Relaxed point defects in Nb3WOs (R-3m)

Each is one defect in a periodic cell, named by the atoms that it adds and removes. Nearby atoms may have rearranged, and its site needn't be the most stable one. Unless it was free, the lattice is the bulk crystal's, which may come from another functional.

One interstitial O atom (Nb48OOs16W16), relaxed in r2SCAN with the lattice free:
81
Lattice="4.5762 7.89 -0.0249 4.5448 -7.8718 0 -18.2125 -10.515 -18.5211" pbc="T T T"
Nb -13.624 -5.236 -17.668
Nb -13.632 -13.116 -17.616
Nb -15.907 -9.176 -17.616
Nb -11.359 -9.176 -17.637
Os -11.358 -11.798 -16.707
Os -13.629 -7.865 -16.707
Os -9.059 -7.848 -16.72
Os -11.292 -3.89 -16.749
Nb -13.643 -10.495 -15.759
Nb -9.083 -10.45 -15.794
Nb -11.324 -6.568 -15.794
Nb -11.387 -14.44 -15.746
W -8.861 -12.982 -15.018
W -11.394 -9.196 -14.821
W -6.816 -9.163 -14.83
W -9.076 -5.249 -14.83
O -10.256 -13.787 -13.9
Nb -11.397 -11.811 -13.9
Nb -13.659 -7.892 -13.9
Nb -9.145 -7.898 -13.907
Nb -11.335 -3.915 -13.918
W -9.12 -10.522 -12.996
W -11.404 -6.564 -12.996
W -9.087 -2.617 -13.005
W -7.075 -6.703 -12.808
Nb -4.549 -5.245 -12.079
Nb -6.837 -1.318 -12.067
Nb -6.853 -9.234 -12.032
Nb -9.156 -5.245 -12.032
Os -6.876 -11.836 -11.106
Os -9.188 -7.923 -11.077
Os -4.577 -7.887 -11.119
Os -6.852 -3.948 -11.119
Nb -4.577 -10.509 -10.188
Nb -6.857 -6.577 -10.157
Nb -2.303 -6.569 -10.21
Nb -4.573 -2.637 -10.21
Nb -2.314 -9.202 -9.259
Nb -4.571 -5.257 -9.273
Nb -0.018 -5.248 -9.273
Nb -2.286 -1.319 -9.273
Nb -4.572 -7.886 -8.32
Nb -6.848 -3.944 -8.32
Nb -2.288 -3.939 -8.34
Nb -4.571 -0.009 -8.336
Os -2.295 -6.567 -7.417
Os -4.567 -2.631 -7.417
Os -0.007 -2.622 -7.429
Os -2.275 1.316 -7.42
Nb -2.298 -9.193 -6.475
Nb -4.568 -5.256 -6.479
Nb -0.007 -5.248 -6.491
Nb -2.281 -1.31 -6.491
W -0.012 -7.873 -5.551
W -2.286 -3.938 -5.555
W 2.278 -3.928 -5.567
W 0.005 0.009 -5.567
Nb 0.001 -2.618 -4.653
Nb -2.269 1.32 -4.652
Nb -2.286 -6.561 -4.64
Nb -4.558 -2.627 -4.64
W 2.289 -1.297 -3.753
W -0.001 -5.242 -3.737
W -2.273 -1.307 -3.737
W 0.018 2.64 -3.75
Nb 2.284 -3.921 -2.814
Nb 0.013 0.012 -2.814
Nb 4.575 0.023 -2.83
Nb 2.3 3.958 -2.825
Os 2.284 -6.547 -1.876
Os 0.007 -2.614 -1.884
Os 4.571 -2.603 -1.887
Os 2.299 1.333 -1.887
Nb 4.565 -5.231 -0.964
Nb 2.303 -1.288 -0.969
Nb 6.849 -1.283 -0.984
Nb 4.58 2.646 -0.984
Nb 2.295 -3.922 -0.032
Nb 0.018 0.021 -0.032
Nb 4.591 0.033 -0.046
Nb 2.303 3.959 -0.032
